Relaxed point defects in TbCuW2O8 (P-1)

Each is one defect in a periodic cell, named by the atoms that it adds and removes. Nearby atoms may have rearranged, and its site needn't be the most stable one. Unless it was free, the lattice is the bulk crystal's, which may come from another functional.

W in place of one O atom (Cu8O63Tb8W17, charge +2), loosely relaxed in r2SCAN:
96
Lattice="7.0945 -7.2313 -0.0018 -0.5415 -1.0973 -11.703 10.1492 3.1111 -5.8593" pbc="T T T"
Cu 11.331 -0.433 -17.175
O 8.075 1.568 -16.363
O 12.052 -1.985 -16.125
W 13.379 -5.282 -15.876
O 14.093 -3.787 -14.807
O 10.068 0.372 -14.691
O 9.222 -2.369 -14.374
Tb 6.648 -1.783 -14.355
O 6.055 0.601 -14.422
W 9.904 -0.937 -13.531
W 13.703 -5.098 -13.317
O 4.606 -1.591 -13.25
O 11.652 -1.571 -13.247
O 10.989 -4.222 -13.13
O 8.412 -5.19 -13.042
O 8.067 -0.573 -12.973
O 13.493 -3.271 -12.313
O 6.536 -2.997 -12.227
Cu 11.691 -5.874 -12.002
O 10.111 0.208 -11.858
O 10.154 -7.021 -11.793
W 4.771 -3.15 -11.839
W 11.619 -3.133 -11.802
W 8.169 0.953 -11.679
W 8.22 -6.207 -11.596
Cu 15.262 -3.609 -11.572
O 2.806 -2.371 -11.602
O 9.776 -2.373 -11.633
Cu 8.118 -3.531 -11.268
O 6.326 0.87 -11.295
O 6.46 -6.363 -11.179
O 11.867 -1.579 -10.56
O 4.878 -1.55 -10.54
O 8.815 2.2 -10.495
O 4.59 -4.176 -10.386
O 11.478 -4.211 -10.407
O 8.864 -5.091 -10.275
O 8.241 -0.585 -10.201
O 1.295 -0.545 -10.163
W 3.058 -1.177 -9.976
W 10.016 -1.151 -9.984
Tb 6.429 -7.591 -9.109
Tb 6.209 -0.401 -9.065
O 3.75 0.257 -9.115
O 10.707 0.264 -9.123
O 6.863 -2.727 -8.766
O 2.867 -2.432 -8.756
O 9.869 -2.449 -8.812
O 13.82 -2.726 -8.735
O 12.969 -5.43 -8.475
Tb 3.519 -4.686 -8.516
Tb 10.384 2.466 -8.461
O 6.022 -5.437 -8.438
Tb 10.476 -4.816 -8.434
W 6.702 -4.004 -7.57
W 13.654 -4.027 -7.57
O 8.45 -4.663 -7.377
O 15.418 -4.658 -7.397
O 7.858 -0.125 -7.294
O 7.849 -7.363 -7.239
O 5.158 -1.032 -7.174
O 12.146 -1.032 -7.173
O 4.852 -3.67 -6.994
O 11.845 -3.666 -6.962
O 10.341 -6.139 -6.361
O 10.232 1.15 -6.357
Cu 1.564 -1.687 -6.248
Cu 8.535 -1.667 -6.203
W 8.466 0.997 -5.977
W 8.584 -6.243 -5.946
O 13.931 -2.857 -5.884
O 6.917 -2.846 -5.928
O 6.604 -5.434 -5.747
W 4.944 -2.058 -5.728
W 11.95 -2.032 -5.711
O 6.526 1.752 -5.723
Cu 4.891 0.619 -5.444
O 3.182 -2.2 -5.341
O 10.189 -2.184 -5.341
O 8.672 -4.655 -4.692
O 1.288 -0.037 -4.505
O 8.28 0.011 -4.501
O 5.588 -0.953 -4.401
O 5.087 -3.64 -4.292
O 12.151 -3.573 -4.218
W 6.837 -4.273 -4.106
Tb 10.003 -3.484 -3.255
Tb 3.056 -3.489 -3.201
O 7.576 -2.857 -3.249
O 10.667 -5.822 -2.928
O 6.664 -5.566 -2.929
O 2.685 -1.303 -2.6
W 3.385 0.122 -1.743
O 4.669 -3.187 -1.437
O 8.655 -6.725 -1.168
Cu 5.371 -4.739 -0.382

W in place of one O atom (Cu8O63Tb8W17, charge +4), loosely relaxed in r2SCAN:
96
Lattice="7.0945 -7.2313 -0.0018 -0.5415 -1.0973 -11.703 10.1492 3.1111 -5.8593" pbc="T T T"
Cu 11.398 -0.442 -17.201
O 8.045 1.554 -16.415
O 12.049 -2.014 -16.141
O 14.002 -4.011 -14.762
O 10.083 0.388 -14.715
O 9.228 -2.341 -14.383
Tb 6.677 -1.8 -14.364
O 6.143 0.859 -14.415
W 9.896 -0.904 -13.553
O 4.642 -1.558 -13.263
O 11.019 -4.201 -13.195
O 11.648 -1.555 -13.219
O 8.431 -5.182 -13.025
W 13.698 -5.139 -13.007
O 8.084 -0.475 -13.003
O 13.502 -3.355 -12.309
O 6.56 -2.967 -12.218
O 10.149 -7.034 -11.775
Cu 11.532 -5.755 -11.836
W 4.791 -3.136 -11.828
W 11.499 -3.108 -11.822
O 10.152 0.193 -11.819
W 8.215 -6.216 -11.601
Cu 15.308 -3.604 -11.554
O 2.833 -2.364 -11.613
O 9.733 -2.408 -11.613
W 8.304 0.957 -11.563
O 6.347 0.943 -11.346
O 6.451 -6.387 -11.183
Cu 8.04 -3.532 -11.138
O 11.849 -1.575 -10.52
O 4.884 -1.545 -10.548
O 4.596 -4.193 -10.403
O 11.459 -4.196 -10.402
O 8.846 2.227 -10.394
O 8.856 -5.105 -10.261
O 8.24 -0.58 -10.221
O 1.29 -0.551 -10.142
W 3.049 -1.192 -9.968
W 10.059 -1.144 -9.924
Tb 6.401 -7.606 -9.121
Tb 6.197 -0.436 -9.054
O 3.763 0.238 -9.106
O 10.653 0.283 -9.051
O 6.84 -2.775 -8.793
O 13.874 -2.728 -8.836
O 2.885 -2.475 -8.773
O 9.843 -2.443 -8.771
O 13.021 -5.421 -8.549
Tb 3.527 -4.76 -8.543
O 5.928 -5.482 -8.42
Tb 10.441 -4.84 -8.434
W 13.657 -4.002 -7.667
W 6.668 -4.04 -7.582
O 8.408 -4.712 -7.407
O 15.393 -4.668 -7.363
O 7.853 -0.115 -7.302
O 7.824 -7.397 -7.224
O 5.158 -1.038 -7.172
O 12.167 -1.031 -7.209
O 4.826 -3.692 -6.992
O 11.884 -3.649 -7.027
O 10.33 -6.131 -6.371
O 10.275 1.113 -6.354
Cu 1.642 -1.685 -6.318
Cu 8.504 -1.67 -6.253
O 6.911 -2.866 -5.962
W 8.523 0.983 -5.995
W 8.569 -6.262 -5.945
O 13.948 -2.859 -5.891
O 6.607 -5.441 -5.736
W 4.954 -2.076 -5.74
W 11.912 -2.015 -5.747
O 6.457 1.706 -5.659
O 10.158 -2.149 -5.399
Cu 4.82 0.601 -5.389
O 3.191 -2.213 -5.334
O 8.675 -4.651 -4.711
O 1.29 -0.033 -4.494
O 8.278 0.036 -4.504
O 5.599 -0.961 -4.41
W 13.851 -4.199 -4.348
O 5.111 -3.637 -4.295
O 12.089 -3.587 -4.311
W 6.854 -4.27 -4.103
Tb 9.985 -3.484 -3.266
O 7.603 -2.844 -3.26
Tb 3.103 -3.447 -3.205
O 10.687 -5.805 -2.929
O 6.68 -5.541 -2.904
O 2.695 -1.279 -2.601
Tb 0.258 -0.599 -2.572
W 3.42 0.136 -1.746
O 4.696 -3.158 -1.451
O 8.676 -6.721 -1.153
Cu 5.414 -4.727 -0.45

W in place of one O atom (Cu8O63Tb8W17, charge +6), loosely relaxed in r2SCAN:
96
Lattice="7.0945 -7.2313 -0.0018 -0.5415 -1.0973 -11.703 10.1492 3.1111 -5.8593" pbc="T T T"
Cu 11.371 -0.38 -17.206
O 8.103 1.529 -16.412
O 12.099 -1.949 -16.144
W 13.372 -5.339 -15.858
O 14.063 -3.905 -14.993
O 10.089 0.359 -14.719
Tb 6.641 -1.66 -14.551
O 6.079 0.629 -14.65
Tb 13.664 -1.758 -14.363
O 9.035 -2.557 -13.921
W 9.91 -0.798 -13.439
O 11.512 -1.716 -13.308
O 8.432 -5.33 -13.197
O 4.77 -1.609 -13.236
O 15.39 -5.195 -13.048
O 10.638 -4.243 -12.872
O 8.051 -0.59 -12.922
W 8.651 -3.635 -12.393
O 13.464 -3.126 -12.267
O 6.821 -3.134 -12.071
Cu 11.678 -5.806 -12.039
W 4.811 -3.166 -11.799
W 11.739 -3.166 -11.753
O 3.108 0.132 -11.833
O 10.169 0.174 -11.846
W 8.165 -6.545 -11.66
O 2.934 -2.423 -11.638
W 7.992 1.003 -11.632
Cu 15.152 -3.532 -11.388
O 6.437 -6.433 -11.277
O 6.252 0.953 -11.256
O 8.738 -4.839 -10.803
O 11.767 -1.577 -10.606
O 4.982 -1.549 -10.508
O 4.636 -4.188 -10.394
O 11.501 -4.17 -10.321
O 8.224 -0.627 -10.285
O 8.697 2.055 -10.31
O 1.315 -0.504 -10.189
Cu 7.929 -3.022 -10.127
W 3.194 -1.182 -9.982
W 10.015 -1.121 -9.985
O 10.692 0.231 -9.069
O 3.723 0.277 -9.101
Tb 6.289 -7.618 -9.029
O 9.731 -2.505 -8.919
Tb 6.241 -0.306 -8.934
O 13.838 -2.705 -8.827
O 2.914 -2.449 -8.807
O 6.808 -2.691 -8.658
Tb 10.305 2.462 -8.577
O 5.957 -5.439 -8.465
O 12.938 -5.391 -8.434
Tb 10.556 -4.779 -8.325
W 13.7 -3.963 -7.607
O 8.415 -4.704 -7.454
W 6.642 -4.072 -7.506
O 15.442 -4.61 -7.429
O 7.934 -7.413 -7.324
O 7.904 -0.082 -7.305
O 5.109 -1.019 -7.162
O 12.187 -0.95 -7.184
O 4.814 -3.691 -6.987
O 11.864 -3.589 -7.004
Cu 1.661 -1.708 -6.375
O 10.301 1.226 -6.423
O 10.331 -6.112 -6.334
Cu 8.512 -1.655 -6.168
W 8.559 -6.283 -6.005
O 13.943 -2.793 -5.986
W 8.559 1.049 -5.999
O 6.897 -2.853 -5.915
O 6.595 -5.453 -5.783
O 6.578 1.812 -5.772
W 4.925 -2.07 -5.736
W 12.001 -1.981 -5.742
Cu 4.935 0.697 -5.51
O 3.167 -2.245 -5.329
O 10.228 -2.146 -5.34
O 8.65 -4.662 -4.755
O 1.275 -0.064 -4.557
O 8.46 -0.017 -4.544
O 5.569 -0.922 -4.445
O 5.095 -3.634 -4.297
O 12.162 -3.564 -4.32
W 6.846 -4.249 -4.108
Tb 10.11 -3.648 -3.53
O 7.564 -2.829 -3.251
Tb 3.1 -3.514 -3.232
O 10.773 -5.884 -2.997
O 6.678 -5.531 -2.917
O 2.816 -1.325 -2.623
W 3.56 0.072 -1.799
O 4.801 -3.183 -1.41
O 8.694 -6.756 -1.289
Cu 5.436 -4.838 -0.538

W in place of one O atom (Cu8O63Tb8W17, charge -2, atomic moments summing to 1.9 μB), loosely relaxed in r2SCAN:
96
Lattice="7.0945 -7.2313 -0.0018 -0.5415 -1.0973 -11.703 10.1492 3.1111 -5.8593" pbc="T T T"
Cu 11.272 -0.414 -17.156
O 8.108 1.547 -16.364
O 12.057 -1.912 -16.132
W 13.397 -5.319 -15.741
O 14.103 -3.717 -14.781
O 10.057 0.38 -14.625
O 6.004 0.561 -14.438
O 9.127 -2.418 -14.313
Tb 6.667 -1.729 -14.338
W 9.839 -0.947 -13.473
O 11.622 -1.688 -13.311
W 13.585 -4.953 -13.199
O 11.016 -4.354 -13.216
O 4.577 -1.611 -13.234
O 8.376 -5.235 -13.038
O 8.011 -0.585 -12.934
O 6.524 -3.014 -12.202
O 13.647 -2.961 -12.211
Cu 11.62 -5.87 -11.919
W 11.788 -3.197 -11.903
O 10.111 -7.059 -11.781
Cu 15.475 -3.767 -11.826
W 4.758 -3.151 -11.829
O 10.101 0.21 -11.843
O 9.798 -2.39 -11.659
W 8.102 1.022 -11.709
W 8.164 -6.248 -11.585
O 2.781 -2.378 -11.589
Cu 8.18 -3.558 -11.352
O 6.408 -6.373 -11.174
O 6.274 0.843 -11.234
O 11.89 -1.574 -10.591
O 4.848 -1.549 -10.523
O 4.57 -4.154 -10.359
O 11.539 -4.157 -10.395
O 8.847 -5.122 -10.292
O 8.781 2.136 -10.33
O 8.262 -0.608 -10.174
O 1.236 -0.568 -10.146
W 3.019 -1.17 -9.971
W 10.028 -1.203 -10.04
Tb 6.261 -0.356 -9.113
Tb 13.147 -0.442 -9.072
O 10.755 0.22 -9.146
O 3.712 0.267 -9.125
Tb 6.307 -7.655 -9.001
O 6.909 -2.685 -8.781
O 9.885 -2.491 -8.842
O 13.822 -2.713 -8.673
O 2.838 -2.417 -8.74
Tb 10.297 2.385 -8.578
O 6.148 -5.4 -8.514
Tb 10.53 -4.766 -8.498
Tb 3.486 -4.7 -8.464
O 12.951 -5.432 -8.433
W 6.757 -3.985 -7.605
W 13.648 -4.023 -7.514
O 8.527 -4.599 -7.378
O 15.416 -4.646 -7.392
O 7.951 -7.315 -7.283
O 7.856 -0.1 -7.292
O 5.183 -1.014 -7.196
O 4.908 -3.631 -7.055
O 12.179 -1.063 -7.14
O 11.829 -3.666 -6.955
O 10.395 -6.114 -6.353
O 10.23 1.178 -6.394
Cu 1.517 -1.689 -6.245
Cu 8.548 -1.645 -6.227
W 8.633 -6.203 -5.963
W 8.469 1.022 -5.951
O 13.928 -2.859 -5.858
O 6.937 -2.837 -5.928
O 6.666 -5.419 -5.819
W 4.958 -2.054 -5.755
O 6.549 1.753 -5.716
W 11.948 -2.049 -5.641
Cu 4.94 0.62 -5.457
O 3.192 -2.178 -5.402
O 10.168 -2.158 -5.327
O 8.693 -4.639 -4.682
O 1.316 -0.03 -4.538
O 8.285 -0.019 -4.503
O 5.591 -0.96 -4.41
O 5.07 -3.652 -4.335
O 12.112 -3.488 -4.225
W 6.832 -4.269 -4.143
Tb 10.048 -3.455 -3.214
O 7.508 -2.865 -3.238
O 6.655 -5.578 -2.985
O 10.636 -5.861 -2.922
O 2.686 -1.338 -2.612
W 3.339 0.092 -1.736
O 4.66 -3.192 -1.428
O 8.611 -6.756 -1.192
Cu 5.327 -4.726 -0.366

W in place of one O atom (Cu8O63Tb8W17, charge -4), loosely relaxed in r2SCAN:
96
Lattice="7.0945 -7.2313 -0.0018 -0.5415 -1.0973 -11.703 10.1492 3.1111 -5.8593" pbc="T T T"
Cu 11.309 -0.415 -17.156
O 15.111 -5.643 -16.318
O 11.994 -1.966 -16.122
W 13.267 -5.288 -15.77
O 13.992 -3.872 -14.887
O 10.039 0.373 -14.621
O 5.989 0.63 -14.611
O 9.199 -2.358 -14.4
Tb 6.656 -1.804 -14.396
W 9.882 -0.959 -13.483
O 4.613 -1.635 -13.307
O 11.659 -1.539 -13.3
O 11.144 -4.214 -13.194
O 15.432 -5.207 -12.978
O 8.503 -5.161 -12.939
O 8.032 -0.602 -12.93
O 6.519 -3.042 -12.328
Cu 11.73 -5.828 -12.176
O 13.563 -2.989 -12.221
W 4.756 -3.169 -11.891
W 11.792 -3.127 -11.828
O 3.101 0.149 -11.804
O 10.099 0.202 -11.798
O 2.815 -2.395 -11.657
O 9.829 -2.36 -11.731
W 8.057 0.93 -11.562
W 8.225 -6.319 -11.541
Cu 8.154 -3.612 -11.482
Cu 15.193 -3.582 -11.368
O 6.276 0.929 -11.292
O 6.449 -6.395 -11.188
O 11.925 -1.594 -10.55
O 11.584 -4.26 -10.464
O 4.91 -1.584 -10.547
O 4.562 -4.24 -10.448
O 8.932 -5.211 -10.258
O 7.986 -0.687 -10.212
O 8.687 2.038 -10.218
W 10.016 -1.109 -10.106
O 1.266 -0.59 -10.147
W 3.063 -1.262 -9.994
W 8.078 -2.503 -9.191
O 3.736 0.229 -9.099
O 10.627 0.253 -9.07
Tb 6.327 -7.546 -8.98
O 10.018 -2.749 -8.997
Tb 6.009 -0.2 -9.003
O 2.847 -2.543 -8.816
O 13.822 -2.654 -8.736
O 6.053 -5.402 -8.465
Tb 10.515 -4.876 -8.465
Tb 3.639 -4.786 -8.487
Tb 10.342 2.421 -8.477
O 12.917 -5.326 -8.416
W 6.862 -3.914 -7.618
W 13.644 -3.901 -7.518
O 15.404 -4.552 -7.354
O 8.533 -4.83 -7.285
O 7.793 0.078 -7.267
O 7.97 -7.44 -7.241
O 4.886 -3.485 -7.164
O 12.1 -0.985 -7.186
O 5.186 -0.914 -7.078
O 11.795 -3.617 -6.962
Cu 8.535 -1.773 -6.751
O 10.229 1.223 -6.33
O 10.415 -6.185 -6.25
Cu 1.612 -1.743 -6.242
W 8.637 -6.3 -5.929
O 13.867 -2.768 -5.892
W 8.455 1.112 -5.92
O 6.895 -2.888 -5.848
W 4.997 -2.126 -5.758
O 13.587 -5.354 -5.703
W 11.851 -1.994 -5.718
O 6.659 -5.583 -5.586
O 10.075 -2.115 -5.44
Cu 4.957 0.603 -5.354
O 3.217 -2.267 -5.333
O 8.717 -4.707 -4.615
O 1.259 -0.107 -4.47
O 8.253 0.015 -4.533
O 5.615 -0.999 -4.37
O 5.085 -3.688 -4.27
O 12.04 -3.529 -4.274
W 6.84 -4.335 -4.101
Tb 3.022 -3.478 -3.225
Tb 9.982 -3.479 -3.187
O 7.61 -2.888 -3.244
O 10.69 -5.785 -2.922
O 6.66 -5.558 -2.835
O 2.671 -1.332 -2.602
W 3.386 0.13 -1.764
O 4.628 -3.228 -1.471
O 8.648 -6.738 -1.205
Cu 5.375 -4.761 -0.383

W in place of one O atom (Cu8O63Tb8W17, charge +3, atomic moments summing to 1 μB), loosely relaxed in r2SCAN:
96
Lattice="7.0945 -7.2313 -0.0018 -0.5415 -1.0973 -11.703 10.1492 3.1111 -5.8593" pbc="T T T"
Cu 11.385 -0.457 -17.173
O 8.035 1.55 -16.4
O 12.057 -2.027 -16.131
W 13.289 -5.349 -15.984
O 13.993 -4.008 -14.768
O 10.05 0.387 -14.687
O 9.199 -2.352 -14.372
O 6.135 0.82 -14.431
Tb 6.687 -1.811 -14.346
W 9.878 -0.917 -13.524
O 4.632 -1.568 -13.259
O 11.027 -4.197 -13.195
O 11.639 -1.554 -13.245
O 8.417 -5.204 -13.035
W 13.68 -5.096 -12.971
O 8.065 -0.524 -12.96
O 13.525 -3.202 -12.298
O 6.55 -2.988 -12.212
O 10.132 -7.047 -11.773
Cu 11.476 -5.729 -11.83
W 4.781 -3.145 -11.826
W 11.589 -3.107 -11.827
O 10.147 0.228 -11.844
W 8.197 -6.228 -11.599
Cu 15.384 -3.663 -11.576
O 2.821 -2.373 -11.606
O 9.769 -2.384 -11.635
W 8.264 0.984 -11.588
O 6.305 0.961 -11.354
O 6.437 -6.386 -11.176
Cu 8.077 -3.527 -11.178
O 11.861 -1.564 -10.548
O 4.877 -1.545 -10.543
O 4.588 -4.188 -10.39
O 11.485 -4.17 -10.389
O 8.86 -5.108 -10.282
O 8.83 2.181 -10.316
O 8.245 -0.589 -10.208
O 1.279 -0.561 -10.143
W 3.043 -1.192 -9.967
W 10.039 -1.149 -9.964
Tb 6.384 -7.623 -9.105
Tb 6.211 -0.416 -9.07
O 3.75 0.242 -9.111
O 10.697 0.263 -9.089
O 6.85 -2.763 -8.796
O 13.866 -2.719 -8.808
O 2.876 -2.468 -8.763
O 9.853 -2.447 -8.798
O 13.013 -5.422 -8.521
Tb 3.522 -4.762 -8.523
Tb 10.396 2.473 -8.462
O 5.944 -5.474 -8.428
Tb 10.454 -4.823 -8.448
W 6.678 -4.031 -7.59
W 13.664 -3.997 -7.64
O 8.423 -4.693 -7.413
O 15.405 -4.665 -7.357
O 7.854 -0.111 -7.289
O 7.854 -7.379 -7.244
O 5.172 -1.028 -7.179
O 12.171 -1.025 -7.203
O 4.841 -3.673 -7.007
O 11.87 -3.649 -7.026
O 10.344 -6.116 -6.374
Cu 1.645 -1.684 -6.339
Cu 8.529 -1.672 -6.258
O 10.277 1.11 -6.345
W 8.584 -6.252 -5.955
O 6.922 -2.861 -5.964
W 8.524 0.992 -5.985
O 13.929 -2.872 -5.891
O 6.624 -5.437 -5.754
W 4.966 -2.066 -5.746
W 11.931 -2.023 -5.749
O 6.457 1.729 -5.681
O 3.203 -2.198 -5.351
O 10.173 -2.16 -5.388
Cu 4.831 0.607 -5.393
O 8.682 -4.646 -4.712
O 1.294 -0.027 -4.506
O 8.267 0.033 -4.501
O 5.605 -0.956 -4.412
O 5.11 -3.635 -4.306
O 12.09 -3.601 -4.307
W 6.853 -4.273 -4.114
Tb 9.984 -3.473 -3.258
O 7.591 -2.853 -3.257
Tb 3.082 -3.463 -3.224
O 10.683 -5.814 -2.926
O 6.68 -5.553 -2.926
O 2.698 -1.29 -2.609
W 3.406 0.124 -1.744
O 4.686 -3.168 -1.444
O 8.663 -6.736 -1.159
Cu 5.381 -4.738 -0.428

W in place of one O atom (Cu8O63Tb8W17, charge +1, atomic moments summing to 0.9 μB), loosely relaxed in r2SCAN:
96
Lattice="7.0945 -7.2313 -0.0018 -0.5415 -1.0973 -11.703 10.1492 3.1111 -5.8593" pbc="T T T"
Cu 11.32 -0.439 -17.163
O 8.083 1.557 -16.361
O 12.054 -1.983 -16.115
W 13.398 -5.297 -15.838
O 14.106 -3.785 -14.795
O 10.057 0.368 -14.684
O 9.216 -2.383 -14.374
O 6.023 0.581 -14.44
Tb 6.641 -1.768 -14.346
W 9.881 -0.943 -13.522
W 13.705 -5.098 -13.279
O 11.64 -1.573 -13.253
O 4.589 -1.598 -13.244
O 11.007 -4.228 -13.136
O 8.401 -5.202 -13.044
O 8.059 -0.603 -12.964
O 13.498 -3.179 -12.288
O 6.527 -3.006 -12.216
Cu 11.671 -5.873 -11.986
O 10.106 0.222 -11.872
O 10.136 -7.029 -11.791
W 4.761 -3.151 -11.831
W 11.658 -3.132 -11.806
W 8.16 0.999 -11.716
W 8.201 -6.217 -11.595
Cu 15.324 -3.652 -11.625
O 2.793 -2.374 -11.594
O 9.783 -2.368 -11.638
Cu 8.131 -3.53 -11.282
O 6.321 0.869 -11.307
O 6.444 -6.366 -11.172
O 11.87 -1.575 -10.568
O 4.866 -1.546 -10.538
O 4.576 -4.169 -10.373
O 11.497 -4.205 -10.4
O 8.81 2.18 -10.417
O 8.858 -5.097 -10.284
O 8.247 -0.586 -10.188
O 1.278 -0.55 -10.155
W 3.044 -1.175 -9.972
W 10.002 -1.155 -10
Tb 6.403 -7.61 -9.069
Tb 6.22 -0.388 -9.088
O 10.732 0.248 -9.132
O 3.738 0.262 -9.118
O 6.87 -2.714 -8.775
O 9.872 -2.454 -8.822
O 13.82 -2.722 -8.715
O 2.861 -2.428 -8.749
O 6.047 -5.424 -8.456
O 12.971 -5.432 -8.465
Tb 3.509 -4.699 -8.493
Tb 10.352 2.439 -8.507
Tb 10.485 -4.8 -8.45
W 6.713 -3.995 -7.581
W 13.657 -4.029 -7.556
O 15.422 -4.656 -7.386
O 8.467 -4.642 -7.384
O 7.878 -7.348 -7.252
O 7.858 -0.125 -7.296
O 5.166 -1.026 -7.184
O 12.157 -1.042 -7.161
O 4.864 -3.659 -7.008
O 11.845 -3.67 -6.959
O 10.354 -6.122 -6.365
O 10.231 1.141 -6.363
Cu 1.563 -1.685 -6.262
Cu 8.546 -1.668 -6.207
W 8.596 -6.228 -5.951
W 8.465 0.993 -5.976
O 13.934 -2.856 -5.879
O 6.922 -2.838 -5.933
O 6.626 -5.423 -5.767
W 4.949 -2.053 -5.738
W 11.96 -2.042 -5.696
O 6.533 1.75 -5.722
Cu 4.897 0.622 -5.451
O 3.186 -2.194 -5.356
O 10.195 -2.19 -5.335
O 8.68 -4.643 -4.693
O 1.3 -0.027 -4.513
O 8.279 -0.002 -4.504
O 5.587 -0.949 -4.406
O 5.085 -3.637 -4.302
O 12.158 -3.578 -4.219
W 6.838 -4.266 -4.117
O 7.564 -2.852 -3.25
Tb 3.042 -3.504 -3.208
Tb 10.018 -3.485 -3.246
O 10.65 -5.832 -2.926
O 6.666 -5.562 -2.944
O 2.681 -1.315 -2.603
W 3.364 0.113 -1.74
O 4.66 -3.188 -1.431
O 8.635 -6.736 -1.172
Cu 5.362 -4.735 -0.379

W in place of one O atom (Cu8O63Tb8W17, charge +5, atomic moments summing to 1 μB), loosely relaxed in r2SCAN:
96
Lattice="7.0945 -7.2313 -0.0018 -0.5415 -1.0973 -11.703 10.1492 3.1111 -5.8593" pbc="T T T"
Cu 11.396 -0.398 -17.262
O 8.09 1.522 -16.42
O 12.096 -1.958 -16.15
W 13.346 -5.345 -15.861
O 14.062 -3.918 -14.998
O 10.045 0.319 -14.718
O 6.079 0.615 -14.66
Tb 6.671 -1.682 -14.533
Tb 13.659 -1.765 -14.385
O 9.03 -2.54 -13.993
W 9.902 -0.862 -13.443
O 11.547 -1.695 -13.31
O 4.762 -1.593 -13.268
O 8.406 -5.249 -13.15
O 15.393 -5.218 -13.065
O 8.036 -0.615 -12.889
O 10.6 -4.175 -12.795
W 8.647 -3.519 -12.259
O 13.472 -3.115 -12.283
O 6.786 -3.093 -12.183
Cu 11.671 -5.789 -11.958
O 3.088 0.154 -11.854
O 10.148 0.165 -11.854
W 4.836 -3.15 -11.815
W 8.139 -6.518 -11.712
W 11.752 -3.117 -11.723
O 2.923 -2.401 -11.661
W 8.016 0.992 -11.637
Cu 15.148 -3.543 -11.384
O 6.42 -6.435 -11.265
O 6.275 0.946 -11.246
O 8.775 -4.865 -10.773
O 11.812 -1.55 -10.591
O 4.958 -1.542 -10.55
O 4.653 -4.173 -10.409
O 11.54 -4.157 -10.303
O 8.245 -0.612 -10.258
O 8.717 2.07 -10.325
O 1.308 -0.483 -10.206
W 3.154 -1.178 -10.008
W 10.008 -1.14 -9.996
Cu 8.114 -3.424 -9.738
O 10.728 0.245 -9.129
O 3.747 0.266 -9.128
Tb 6.292 -7.646 -9.047
Tb 6.243 -0.338 -8.973
O 9.808 -2.483 -8.855
O 13.838 -2.695 -8.809
O 2.901 -2.452 -8.838
O 6.782 -2.682 -8.663
Tb 10.314 2.442 -8.602
O 5.943 -5.457 -8.464
O 12.96 -5.401 -8.428
Tb 10.604 -4.814 -8.317
W 13.712 -3.964 -7.599
O 8.426 -4.701 -7.466
W 6.616 -4.082 -7.507
O 15.454 -4.605 -7.433
O 7.934 -7.404 -7.329
O 7.893 -0.071 -7.314
O 5.113 -1.033 -7.184
O 12.17 -0.963 -7.188
O 4.795 -3.687 -7.002
O 11.872 -3.605 -6.989
O 10.299 1.211 -6.435
O 10.35 -6.131 -6.346
Cu 1.62 -1.708 -6.342
Cu 8.492 -1.656 -6.177
W 8.577 -6.274 -6.021
O 13.94 -2.794 -5.979
W 8.556 1.05 -6.003
O 6.888 -2.858 -5.928
O 6.593 -5.448 -5.804
O 6.569 1.817 -5.777
W 4.92 -2.061 -5.739
W 11.984 -1.992 -5.741
Cu 4.957 0.655 -5.523
O 3.166 -2.217 -5.331
O 10.213 -2.141 -5.35
O 8.656 -4.658 -4.759
O 1.274 -0.05 -4.57
O 8.439 -0.022 -4.56
O 5.583 -0.93 -4.444
O 5.087 -3.636 -4.311
O 12.136 -3.559 -4.293
W 6.841 -4.258 -4.128
Tb 10.051 -3.576 -3.463
O 7.56 -2.836 -3.286
Tb 3.092 -3.485 -3.223
O 10.752 -5.84 -2.986
O 6.671 -5.54 -2.935
O 2.803 -1.295 -2.635
W 3.562 0.098 -1.809
O 4.769 -3.164 -1.415
O 8.672 -6.734 -1.317
Cu 5.43 -4.811 -0.549
